Relaxed structures from a DFT study of the reaction H* + H* → H2(g) (recombinative desorption) at neighbouring atoms of two dimers in one row (Si-H and Si-H) on otherwise clean Si(001)-2×1, with one Ge atom in the nearest like top site that isn't bonded to the site

They can include metastable forms and reference structures, such as a clean host or a free molecule. Learned potentials proposed many of the starting structures, and made any amorphous part.

A slab (GeH34Si111), relaxed in r2SCAN+rVV10 with the first 64 atoms held:
146
Lattice="15.3748 0 0 0 15.3748 0 0 0 22.5" pbc="T T F"
H 1.922 0.789 6
H 5.766 0.789 6
H 9.609 0.789 6
H 13.453 0.789 6
H 1.922 3.055 6
H 5.766 3.055 6
H 9.609 3.055 6
H 13.453 3.055 6
H 1.922 4.633 6
H 5.766 4.633 6
H 9.609 4.633 6
H 13.453 4.633 6
H 1.922 6.899 6
H 5.766 6.899 6
H 9.609 6.899 6
H 13.453 6.899 6
H 1.922 8.476 6
H 5.766 8.476 6
H 9.609 8.476 6
H 13.453 8.476 6
H 1.922 10.742 6
H 5.766 10.742 6
H 9.609 10.742 6
H 13.453 10.742 6
H 1.922 12.32 6
H 5.766 12.32 6
H 9.609 12.32 6
H 13.453 12.32 6
H 1.922 14.586 6
H 5.766 14.586 6
H 9.609 14.586 6
H 13.453 14.586 6
Si 1.922 1.922 6.968
Si 5.766 1.922 6.968
Si 9.609 1.922 6.968
Si 13.453 1.922 6.968
Si 1.922 5.766 6.968
Si 5.766 5.766 6.968
Si 9.609 5.766 6.968
Si 13.453 5.766 6.968
Si 1.922 9.609 6.968
Si 5.766 9.609 6.968
Si 9.609 9.609 6.968
Si 13.453 9.609 6.968
Si 1.922 13.453 6.968
Si 5.766 13.453 6.968
Si 9.609 13.453 6.968
Si 13.453 13.453 6.968
Si 0 1.922 8.327
Si 3.844 1.922 8.327
Si 7.687 1.922 8.327
Si 11.531 1.922 8.327
Si 0 5.766 8.327
Si 3.844 5.766 8.327
Si 7.687 5.766 8.327
Si 11.531 5.766 8.327
Si 0 9.609 8.327
Si 3.844 9.609 8.327
Si 7.687 9.609 8.327
Si 11.531 9.609 8.327
Si 0 13.453 8.327
Si 3.844 13.453 8.327
Si 7.687 13.453 8.327
Si 11.531 13.453 8.327
Si 3.898 0.002 9.673
Si 7.665 0 9.684
Si 11.584 0 9.687
Si 15.357 0.001 9.68
Si 3.865 3.844 9.688
Si 7.625 3.845 9.684
Si 11.544 3.842 9.687
Si 15.312 3.843 9.679
Si 3.91 7.686 9.677
Si 7.683 7.692 9.701
Si 11.587 7.69 9.693
Si 15.364 7.686 9.682
Si 3.862 11.53 9.682
Si 7.63 11.528 9.682
Si 11.552 11.529 9.682
Si 15.314 11.53 9.678
Si 1.949 0.002 10.937
Si 1.891 3.845 10.938
Si 9.578 3.858 10.948
Si 1.958 7.684 10.938
Si 1.893 11.529 10.937
Si 9.588 11.509 10.94
Si 9.627 0.011 10.955
Si 9.65 7.69 10.992
Si 5.779 0.012 11.123
Si 13.481 0.005 11.131
Si 13.427 3.843 11.134
Si 5.741 3.853 11.148
Si 5.788 7.677 11.136
Si 13.488 7.679 11.132
Si 5.739 11.522 11.135
Si 13.43 11.526 11.135
Si 9.609 13.436 12.246
Si 1.918 1.922 12.264
Si 9.596 1.936 12.283
Si 1.926 5.764 12.269
Si 9.584 5.754 12.302
Si 1.926 9.607 12.262
Si 9.6 9.635 12.323
Si 1.917 13.453 12.259
Si 5.761 1.921 12.544
Si 13.454 1.923 12.542
Si 13.455 5.76 12.542
Si 5.755 9.597 12.539
Si 13.474 9.599 12.534
Si 5.729 13.463 12.513
Si 13.469 13.456 12.528
Si 5.788 5.77 12.567
Si 7.755 13.427 13.741
Si 3.734 1.817 13.796
Si 11.428 1.84 13.795
Si 0.103 2.03 13.801
Si 7.77 2.052 13.82
Si 0.105 5.655 13.799
Si 7.811 5.729 13.824
Si 3.747 5.873 13.799
Si 11.437 5.852 13.802
Si 3.736 9.495 13.8
Si 11.48 9.46 13.826
Si 7.77 9.563 13.794
Si 0.115 9.711 13.796
Si 0.108 13.345 13.798
Si 3.725 13.565 13.798
Si 11.439 13.555 13.759
Si 0.99 0.002 14.533
Si 8.689 0.042 14.51
Si 2.852 3.848 14.531
Si 0.992 7.68 14.536
Si 2.853 11.528 14.527
Si 10.541 3.856 14.555
Si 10.737 11.5 14.567
Si 8.443 7.665 15.014
Si 8.387 11.514 14.953
Si 10.875 7.657 15.236
Si 10.907 15.371 15.218
Si 3.213 0.005 15.26
Si 0.628 3.843 15.259
Si 3.215 7.683 15.259
Si 0.63 11.528 15.254
Ge 8.256 3.875 15.39
H 7.825 7.686 16.374
H 8.028 11.572 16.398

A slab (GeH34Si111), relaxed in r2SCAN+rVV10 with the first 64 atoms held:
146
Lattice="15.3748 0 0 0 15.3748 0 0 0 22.5" pbc="T T F"
H 1.922 0.789 6
H 5.766 0.789 6
H 9.609 0.789 6
H 13.453 0.789 6
H 1.922 3.055 6
H 5.766 3.055 6
H 9.609 3.055 6
H 13.453 3.055 6
H 1.922 4.633 6
H 5.766 4.633 6
H 9.609 4.633 6
H 13.453 4.633 6
H 1.922 6.899 6
H 5.766 6.899 6
H 9.609 6.899 6
H 13.453 6.899 6
H 1.922 8.476 6
H 5.766 8.476 6
H 9.609 8.476 6
H 13.453 8.476 6
H 1.922 10.742 6
H 5.766 10.742 6
H 9.609 10.742 6
H 13.453 10.742 6
H 1.922 12.32 6
H 5.766 12.32 6
H 9.609 12.32 6
H 13.453 12.32 6
H 1.922 14.586 6
H 5.766 14.586 6
H 9.609 14.586 6
H 13.453 14.586 6
Si 1.922 1.922 6.968
Si 5.766 1.922 6.968
Si 9.609 1.922 6.968
Si 13.453 1.922 6.968
Si 1.922 5.766 6.968
Si 5.766 5.766 6.968
Si 9.609 5.766 6.968
Si 13.453 5.766 6.968
Si 1.922 9.609 6.968
Si 5.766 9.609 6.968
Si 9.609 9.609 6.968
Si 13.453 9.609 6.968
Si 1.922 13.453 6.968
Si 5.766 13.453 6.968
Si 9.609 13.453 6.968
Si 13.453 13.453 6.968
Si 0 1.922 8.327
Si 3.844 1.922 8.327
Si 7.687 1.922 8.327
Si 11.531 1.922 8.327
Si 0 5.766 8.327
Si 3.844 5.766 8.327
Si 7.687 5.766 8.327
Si 11.531 5.766 8.327
Si 0 9.609 8.327
Si 3.844 9.609 8.327
Si 7.687 9.609 8.327
Si 11.531 9.609 8.327
Si 0 13.453 8.327
Si 3.844 13.453 8.327
Si 7.687 13.453 8.327
Si 11.531 13.453 8.327
Si 3.901 0.002 9.676
Si 7.672 0.003 9.688
Si 11.582 0 9.691
Si 15.354 0 9.685
Si 3.865 3.843 9.686
Si 7.627 3.845 9.685
Si 11.546 3.843 9.685
Si 15.318 3.842 9.676
Si 3.904 7.686 9.677
Si 7.667 7.687 9.686
Si 11.579 7.688 9.689
Si 15.358 7.688 9.683
Si 3.865 11.531 9.683
Si 7.64 11.528 9.688
Si 11.555 11.53 9.683
Si 15.317 11.532 9.678
Si 1.95 0 10.938
Si 1.894 3.843 10.938
Si 9.582 3.846 10.949
Si 1.952 7.687 10.938
Si 1.895 11.532 10.938
Si 9.63 0.003 10.968
Si 9.626 7.687 10.964
Si 9.6 11.516 10.953
Si 5.785 0.008 11.127
Si 5.741 3.847 11.145
Si 13.433 3.835 11.126
Si 5.784 7.682 11.133
Si 13.477 7.69 11.132
Si 5.744 11.529 11.135
Si 13.435 11.538 11.134
Si 13.477 15.373 11.143
Si 1.922 1.922 12.265
Si 9.598 1.935 12.295
Si 1.925 5.764 12.264
Si 9.565 5.761 12.277
Si 1.925 9.609 12.263
Si 9.605 9.605 12.294
Si 9.636 13.438 12.269
Si 1.921 13.454 12.265
Si 5.765 1.919 12.548
Si 13.459 1.924 12.544
Si 13.479 5.758 12.52
Si 5.758 9.605 12.537
Si 13.472 9.613 12.533
Si 5.749 13.463 12.526
Si 5.773 5.768 12.554
Si 13.451 13.454 12.553
Si 3.737 1.816 13.799
Si 11.44 1.833 13.811
Si 0.109 2.029 13.801
Si 7.774 2.04 13.829
Si 0.112 5.653 13.8
Si 7.795 5.705 13.811
Si 11.45 5.782 13.75
Si 3.741 5.873 13.797
Si 3.739 9.501 13.797
Si 7.784 9.61 13.778
Si 11.451 9.613 13.778
Si 0.113 9.72 13.798
Si 0.107 13.345 13.799
Si 7.781 13.419 13.754
Si 11.419 13.52 13.796
Si 3.736 13.566 13.8
Si 0.991 -0.001 14.535
Si 8.708 0.036 14.522
Si 2.854 3.846 14.533
Si 0.989 7.687 14.531
Si 2.858 11.532 14.531
Si 10.511 3.821 14.568
Si 10.762 7.685 14.922
Si 10.818 11.551 14.92
Si 8.363 7.67 14.977
Si 8.428 11.525 14.994
Si 10.921 15.368 15.217
Si 3.216 0.004 15.261
Si 0.63 3.841 15.263
Si 3.212 7.686 15.254
Si 0.635 11.533 15.258
Ge 8.227 3.871 15.402
H 7.869 7.685 16.384
H 7.887 11.553 16.383

A slab (GeH34Si111), relaxed in r2SCAN+rVV10 with the first 64 atoms held:
146
Lattice="15.3748 0 0 0 15.3748 0 0 0 22.5" pbc="T T F"
H 1.922 0.789 6
H 5.766 0.789 6
H 9.609 0.789 6
H 13.453 0.789 6
H 1.922 3.055 6
H 5.766 3.055 6
H 9.609 3.055 6
H 13.453 3.055 6
H 1.922 4.633 6
H 5.766 4.633 6
H 9.609 4.633 6
H 13.453 4.633 6
H 1.922 6.899 6
H 5.766 6.899 6
H 9.609 6.899 6
H 13.453 6.899 6
H 1.922 8.476 6
H 5.766 8.476 6
H 9.609 8.476 6
H 13.453 8.476 6
H 1.922 10.742 6
H 5.766 10.742 6
H 9.609 10.742 6
H 13.453 10.742 6
H 1.922 12.32 6
H 5.766 12.32 6
H 9.609 12.32 6
H 13.453 12.32 6
H 1.922 14.586 6
H 5.766 14.586 6
H 9.609 14.586 6
H 13.453 14.586 6
Si 1.922 1.922 6.968
Si 5.766 1.922 6.968
Si 9.609 1.922 6.968
Si 13.453 1.922 6.968
Si 1.922 5.766 6.968
Si 5.766 5.766 6.968
Si 9.609 5.766 6.968
Si 13.453 5.766 6.968
Si 1.922 9.609 6.968
Si 5.766 9.609 6.968
Si 9.609 9.609 6.968
Si 13.453 9.609 6.968
Si 1.922 13.453 6.968
Si 5.766 13.453 6.968
Si 9.609 13.453 6.968
Si 13.453 13.453 6.968
Si 0 1.922 8.327
Si 3.844 1.922 8.327
Si 7.687 1.922 8.327
Si 11.531 1.922 8.327
Si 0 5.766 8.327
Si 3.844 5.766 8.327
Si 7.687 5.766 8.327
Si 11.531 5.766 8.327
Si 0 9.609 8.327
Si 3.844 9.609 8.327
Si 7.687 9.609 8.327
Si 11.531 9.609 8.327
Si 0 13.453 8.327
Si 3.844 13.453 8.327
Si 7.687 13.453 8.327
Si 11.531 13.453 8.327
Si 3.863 -0.001 9.687
Si 7.629 0 9.687
Si 11.543 0.002 9.689
Si 15.311 0.001 9.681
Si 3.9 3.841 9.675
Si 7.664 3.845 9.681
Si 11.586 3.845 9.685
Si 15.356 3.842 9.68
Si 3.861 7.688 9.681
Si 7.632 7.689 9.683
Si 11.553 7.689 9.682
Si 15.314 7.689 9.678
Si 3.909 11.533 9.677
Si 7.681 11.525 9.698
Si 11.59 11.527 9.689
Si 15.362 11.533 9.683
Si 1.949 3.841 10.937
Si 9.627 3.839 10.946
Si 1.893 7.689 10.937
Si 9.59 7.706 10.945
Si 1.957 11.535 10.938
Si 1.89 15.373 10.939
Si 9.65 11.517 10.978
Si 9.58 15.362 10.958
Si 13.425 0.001 11.138
Si 5.782 3.83 11.127
Si 13.481 3.839 11.134
Si 5.74 7.697 11.134
Si 13.431 7.696 11.134
Si 5.788 11.541 11.135
Si 13.487 11.543 11.135
Si 5.74 15.363 11.145
Si 9.615 5.779 12.249
Si 1.918 1.921 12.264
Si 9.608 1.924 12.281
Si 1.918 5.765 12.26
Si 1.925 9.611 12.262
Si 9.604 9.582 12.323
Si 9.591 13.448 12.288
Si 1.924 13.454 12.272
Si 5.756 1.916 12.546
Si 13.45 1.921 12.549
Si 5.728 5.758 12.513
Si 13.469 5.766 12.525
Si 5.755 9.622 12.539
Si 13.472 9.622 12.536
Si 13.447 13.46 12.549
Si 5.785 13.448 12.566
Si 7.758 5.809 13.73
Si 0.103 1.814 13.8
Si 7.776 1.758 13.803
Si 3.73 2.026 13.799
Si 11.427 2.035 13.81
Si 3.726 5.655 13.799
Si 11.444 5.663 13.764
Si 0.108 5.873 13.797
Si 0.115 9.508 13.795
Si 3.736 9.724 13.8
Si 7.771 9.662 13.791
Si 11.479 9.77 13.83
Si 3.746 13.345 13.802
Si 11.422 13.361 13.801
Si 7.819 13.474 13.811
Si 0.101 13.563 13.802
Si 10.527 0.002 14.526
Si 0.99 3.842 14.532
Si 2.854 7.692 14.528
Si 0.991 11.539 14.537
Si 2.851 15.37 14.535
Ge 8.68 3.799 14.615
Si 10.736 7.725 14.554
Si 8.387 7.714 14.947
Si 8.45 11.55 15.022
Si 8.307 15.327 15.224
Si 0.627 0.001 15.26
Si 3.213 3.841 15.261
Si 10.986 3.865 15.28
Si 0.63 7.69 15.253
Si 3.214 11.535 15.262
Si 10.881 11.565 15.26
H 8.026 7.651 16.392
H 7.817 11.531 16.374

A slab (GeH34Si111), relaxed in r2SCAN+rVV10 with the first 64 atoms held:
146
Lattice="15.3748 0 0 0 15.3748 0 0 0 25" pbc="T T F"
H 1.922 0.789 6
H 5.766 0.789 6
H 9.609 0.789 6
H 13.453 0.789 6
H 1.922 3.055 6
H 5.766 3.055 6
H 9.609 3.055 6
H 13.453 3.055 6
H 1.922 4.633 6
H 5.766 4.633 6
H 9.609 4.633 6
H 13.453 4.633 6
H 1.922 6.899 6
H 5.766 6.899 6
H 9.609 6.899 6
H 13.453 6.899 6
H 1.922 8.476 6
H 5.766 8.476 6
H 9.609 8.476 6
H 13.453 8.476 6
H 1.922 10.742 6
H 5.766 10.742 6
H 9.609 10.742 6
H 13.453 10.742 6
H 1.922 12.32 6
H 5.766 12.32 6
H 9.609 12.32 6
H 13.453 12.32 6
H 1.922 14.586 6
H 5.766 14.586 6
H 9.609 14.586 6
H 13.453 14.586 6
Si 1.922 1.922 6.968
Si 5.766 1.922 6.968
Si 9.609 1.922 6.968
Si 13.453 1.922 6.968
Si 1.922 5.766 6.968
Si 5.766 5.766 6.968
Si 9.609 5.766 6.968
Si 13.453 5.766 6.968
Si 1.922 9.609 6.968
Si 5.766 9.609 6.968
Si 9.609 9.609 6.968
Si 13.453 9.609 6.968
Si 1.922 13.453 6.968
Si 5.766 13.453 6.968
Si 9.609 13.453 6.968
Si 13.453 13.453 6.968
Si 0 1.922 8.327
Si 3.844 1.922 8.327
Si 7.687 1.922 8.327
Si 11.531 1.922 8.327
Si 0 5.766 8.327
Si 3.844 5.766 8.327
Si 7.687 5.766 8.327
Si 11.531 5.766 8.327
Si 0 9.609 8.327
Si 3.844 9.609 8.327
Si 7.687 9.609 8.327
Si 11.531 9.609 8.327
Si 0 13.453 8.327
Si 3.844 13.453 8.327
Si 7.687 13.453 8.327
Si 11.531 13.453 8.327
Si 3.898 0.002 9.672
Si 7.666 0 9.684
Si 11.584 0 9.687
Si 15.357 0.002 9.68
Si 3.865 3.844 9.688
Si 7.626 3.845 9.684
Si 11.544 3.842 9.687
Si 15.313 3.843 9.68
Si 3.91 7.686 9.676
Si 7.683 7.692 9.701
Si 11.586 7.69 9.693
Si 15.363 7.686 9.682
Si 3.862 11.53 9.682
Si 7.63 11.529 9.681
Si 11.552 11.529 9.682
Si 15.314 11.53 9.678
Si 1.949 0.002 10.936
Si 1.892 3.845 10.939
Si 9.579 3.857 10.947
Si 1.958 7.684 10.937
Si 1.893 11.529 10.937
Si 9.588 11.509 10.94
Si 9.628 0.01 10.957
Si 9.649 7.69 10.992
Si 5.779 0.012 11.122
Si 13.481 0.006 11.132
Si 13.427 3.844 11.134
Si 5.741 3.853 11.148
Si 5.787 7.677 11.135
Si 13.487 7.679 11.133
Si 5.739 11.523 11.135
Si 13.43 11.526 11.135
Si 9.611 13.434 12.248
Si 1.919 1.922 12.265
Si 9.598 1.936 12.284
Si 1.926 5.765 12.269
Si 9.585 5.753 12.301
Si 1.926 9.607 12.262
Si 9.601 9.635 12.322
Si 1.918 13.453 12.259
Si 5.762 1.92 12.543
Si 13.455 1.924 12.543
Si 13.456 5.76 12.543
Si 5.755 9.597 12.538
Si 13.475 9.599 12.534
Si 5.73 13.463 12.513
Si 13.47 13.456 12.528
Si 5.788 5.771 12.565
Si 7.755 13.427 13.741
Si 3.736 1.817 13.796
Si 11.428 1.842 13.798
Si 0.105 2.03 13.802
Si 7.771 2.052 13.817
Si 0.106 5.655 13.8
Si 7.81 5.728 13.821
Si 11.437 5.849 13.802
Si 3.748 5.874 13.798
Si 3.736 9.495 13.799
Si 11.48 9.465 13.824
Si 7.769 9.564 13.792
Si 0.116 9.711 13.797
Si 0.109 13.346 13.797
Si 3.726 13.565 13.798
Si 11.44 13.556 13.762
Si 0.991 0.002 14.533
Si 8.689 0.042 14.509
Si 2.856 3.849 14.53
Si 0.993 7.68 14.537
Si 2.853 11.528 14.526
Si 10.536 3.856 14.561
Si 10.737 11.502 14.571
Si 8.44 7.664 15.01
Si 8.387 11.514 14.953
Si 10.871 7.658 15.226
Si 10.906 15.372 15.22
Si 3.215 0.004 15.26
Si 0.632 3.843 15.259
Si 3.216 7.683 15.26
Si 0.63 11.529 15.254
Ge 8.247 3.875 15.39
H 7.826 7.685 16.371
H 8.028 11.57 16.398

A slab (GeH34Si111), relaxed in r2SCAN+rVV10 with the first 64 atoms held:
146
Lattice="15.3748 0 0 0 15.3748 0 0 0 25" pbc="T T F"
H 1.922 0.789 6
H 5.766 0.789 6
H 9.609 0.789 6
H 13.453 0.789 6
H 1.922 3.055 6
H 5.766 3.055 6
H 9.609 3.055 6
H 13.453 3.055 6
H 1.922 4.633 6
H 5.766 4.633 6
H 9.609 4.633 6
H 13.453 4.633 6
H 1.922 6.899 6
H 5.766 6.899 6
H 9.609 6.899 6
H 13.453 6.899 6
H 1.922 8.476 6
H 5.766 8.476 6
H 9.609 8.476 6
H 13.453 8.476 6
H 1.922 10.742 6
H 5.766 10.742 6
H 9.609 10.742 6
H 13.453 10.742 6
H 1.922 12.32 6
H 5.766 12.32 6
H 9.609 12.32 6
H 13.453 12.32 6
H 1.922 14.586 6
H 5.766 14.586 6
H 9.609 14.586 6
H 13.453 14.586 6
Si 1.922 1.922 6.968
Si 5.766 1.922 6.968
Si 9.609 1.922 6.968
Si 13.453 1.922 6.968
Si 1.922 5.766 6.968
Si 5.766 5.766 6.968
Si 9.609 5.766 6.968
Si 13.453 5.766 6.968
Si 1.922 9.609 6.968
Si 5.766 9.609 6.968
Si 9.609 9.609 6.968
Si 13.453 9.609 6.968
Si 1.922 13.453 6.968
Si 5.766 13.453 6.968
Si 9.609 13.453 6.968
Si 13.453 13.453 6.968
Si 0 1.922 8.327
Si 3.844 1.922 8.327
Si 7.687 1.922 8.327
Si 11.531 1.922 8.327
Si 0 5.766 8.327
Si 3.844 5.766 8.327
Si 7.687 5.766 8.327
Si 11.531 5.766 8.327
Si 0 9.609 8.327
Si 3.844 9.609 8.327
Si 7.687 9.609 8.327
Si 11.531 9.609 8.327
Si 0 13.453 8.327
Si 3.844 13.453 8.327
Si 7.687 13.453 8.327
Si 11.531 13.453 8.327
Si 3.901 0.002 9.676
Si 7.673 0.003 9.688
Si 11.582 0 9.692
Si 15.354 0 9.686
Si 3.866 3.843 9.686
Si 7.627 3.845 9.684
Si 11.546 3.843 9.685
Si 15.318 3.842 9.676
Si 3.904 7.686 9.677
Si 7.668 7.687 9.686
Si 11.579 7.688 9.689
Si 15.358 7.687 9.683
Si 3.864 11.531 9.683
Si 7.639 11.528 9.688
Si 11.555 11.53 9.683
Si 15.317 11.532 9.678
Si 1.95 0 10.938
Si 1.894 3.843 10.937
Si 9.582 3.847 10.948
Si 1.952 7.686 10.938
Si 1.895 11.532 10.938
Si 9.63 0.004 10.969
Si 9.626 7.688 10.964
Si 9.6 11.517 10.954
Si 5.785 0.009 11.127
Si 5.741 3.847 11.145
Si 13.433 3.835 11.126
Si 5.784 7.681 11.133
Si 13.477 7.689 11.132
Si 5.744 11.529 11.135
Si 13.435 11.538 11.134
Si 13.476 15.373 11.143
Si 1.922 1.922 12.265
Si 9.599 1.937 12.296
Si 1.925 5.764 12.264
Si 9.565 5.761 12.276
Si 1.924 9.609 12.264
Si 9.605 9.605 12.293
Si 9.635 13.439 12.27
Si 1.92 13.453 12.265
Si 5.766 1.919 12.548
Si 13.459 1.924 12.546
Si 13.478 5.757 12.521
Si 5.758 9.605 12.536
Si 13.473 9.613 12.533
Si 5.748 13.463 12.525
Si 5.774 5.767 12.554
Si 13.451 13.454 12.553
Si 11.448 5.78 13.749
Si 3.738 1.816 13.8
Si 11.44 1.833 13.814
Si 0.109 2.03 13.802
Si 7.776 2.041 13.829
Si 0.113 5.653 13.8
Si 7.796 5.703 13.811
Si 3.741 5.873 13.797
Si 3.738 9.5 13.797
Si 7.784 9.608 13.777
Si 11.451 9.611 13.777
Si 0.113 9.721 13.8
Si 0.106 13.346 13.8
Si 7.78 13.419 13.754
Si 11.42 13.52 13.798
Si 3.735 13.566 13.8
Si 0.99 -0.001 14.536
Si 8.707 0.036 14.523
Si 2.856 3.846 14.535
Si 0.989 7.687 14.532
Si 2.857 11.532 14.53
Si 10.51 3.818 14.575
Si 10.761 7.684 14.922
Si 10.815 11.549 14.914
Si 8.363 7.668 14.976
Si 8.425 11.524 14.993
Si 10.921 15.367 15.22
Si 3.215 0.003 15.261
Si 0.631 3.842 15.265
Si 3.211 7.686 15.255
Si 0.635 11.534 15.26
Ge 8.225 3.87 15.404
H 7.869 7.685 16.383
H 7.886 11.553 16.382

A slab (GeH32Si111), relaxed in r2SCAN+rVV10 with the first 64 atoms held:
144
Lattice="15.3748 0 0 0 15.3748 0 0 0 25" pbc="T T F"
H 1.922 0.789 6
H 5.766 0.789 6
H 9.609 0.789 6
H 13.453 0.789 6
H 1.922 3.055 6
H 5.766 3.055 6
H 9.609 3.055 6
H 13.453 3.055 6
H 1.922 4.633 6
H 5.766 4.633 6
H 9.609 4.633 6
H 13.453 4.633 6
H 1.922 6.899 6
H 5.766 6.899 6
H 9.609 6.899 6
H 13.453 6.899 6
H 1.922 8.476 6
H 5.766 8.476 6
H 9.609 8.476 6
H 13.453 8.476 6
H 1.922 10.742 6
H 5.766 10.742 6
H 9.609 10.742 6
H 13.453 10.742 6
H 1.922 12.32 6
H 5.766 12.32 6
H 9.609 12.32 6
H 13.453 12.32 6
H 1.922 14.586 6
H 5.766 14.586 6
H 9.609 14.586 6
H 13.453 14.586 6
Si 1.922 1.922 6.968
Si 5.766 1.922 6.968
Si 9.609 1.922 6.968
Si 13.453 1.922 6.968
Si 1.922 5.766 6.968
Si 5.766 5.766 6.968
Si 9.609 5.766 6.968
Si 13.453 5.766 6.968
Si 1.922 9.609 6.968
Si 5.766 9.609 6.968
Si 9.609 9.609 6.968
Si 13.453 9.609 6.968
Si 1.922 13.453 6.968
Si 5.766 13.453 6.968
Si 9.609 13.453 6.968
Si 13.453 13.453 6.968
Si 0 1.922 8.327
Si 3.844 1.922 8.327
Si 7.687 1.922 8.327
Si 11.531 1.922 8.327
Si 0 5.766 8.327
Si 3.844 5.766 8.327
Si 7.687 5.766 8.327
Si 11.531 5.766 8.327
Si 0 9.609 8.327
Si 3.844 9.609 8.327
Si 7.687 9.609 8.327
Si 11.531 9.609 8.327
Si 0 13.453 8.327
Si 3.844 13.453 8.327
Si 7.687 13.453 8.327
Si 11.531 13.453 8.327
Si 3.901 0.001 9.676
Si 7.672 0.004 9.684
Si 11.588 0.002 9.686
Si 15.356 0 9.685
Si 3.865 3.843 9.685
Si 7.627 3.843 9.682
Si 11.551 3.841 9.679
Si 15.319 3.841 9.675
Si 3.904 7.686 9.679
Si 7.669 7.686 9.688
Si 11.573 7.687 9.693
Si 15.354 7.687 9.685
Si 3.864 11.531 9.685
Si 7.641 11.53 9.69
Si 11.551 11.531 9.685
Si 15.314 11.532 9.68
Si 1.951 0 10.938
Si 1.894 3.843 10.938
Si 9.586 3.844 10.935
Si 1.95 7.686 10.938
Si 1.893 11.532 10.94
Si 9.634 0.012 10.952
Si 9.62 7.687 10.974
Si 9.596 11.526 10.962
Si 5.786 0.008 11.126
Si 5.741 3.844 11.143
Si 13.434 3.834 11.125
Si 5.786 7.68 11.138
Si 13.473 7.689 11.137
Si 5.745 11.53 11.139
Si 13.431 11.538 11.139
Si 13.479 15.373 11.141
Si 1.923 1.922 12.266
Si 9.607 1.939 12.284
Si 9.571 5.748 12.274
Si 1.924 5.764 12.265
Si 1.923 9.608 12.264
Si 9.609 9.61 12.305
Si 1.921 13.454 12.266
Si 9.64 13.46 12.265
Si 5.767 1.917 12.547
Si 13.459 1.923 12.544
Si 13.479 5.753 12.524
Si 5.747 9.605 12.542
Si 13.472 9.613 12.542
Si 5.744 13.465 12.53
Si 5.769 5.762 12.556
Si 13.45 13.457 12.557
Si 3.739 1.815 13.801
Si 11.442 1.819 13.811
Si 0.109 2.029 13.801
Si 7.783 2.034 13.816
Si 0.112 5.649 13.802
Si 7.791 5.652 13.808
Si 11.448 5.758 13.751
Si 3.738 5.872 13.799
Si 3.73 9.498 13.804
Si 7.768 9.618 13.792
Si 11.45 9.604 13.791
Si 0.114 9.717 13.802
Si 0.106 13.347 13.801
Si 7.778 13.442 13.756
Si 3.732 13.566 13.804
Si 11.418 13.558 13.799
Si 0.994 -0.001 14.534
Si 8.727 0.043 14.524
Si 2.849 3.844 14.531
Si 0.99 7.683 14.534
Si 2.858 11.533 14.537
Si 10.514 3.799 14.574
Si 8.435 7.647 14.83
Si 10.751 7.667 14.901
Si 8.468 11.542 14.918
Si 10.788 11.568 14.852
Si 3.217 0.005 15.266
Si 10.94 0.003 15.259
Si 0.626 3.838 15.269
Si 3.212 7.682 15.264
Si 0.634 11.534 15.257
Ge 8.229 3.841 15.417
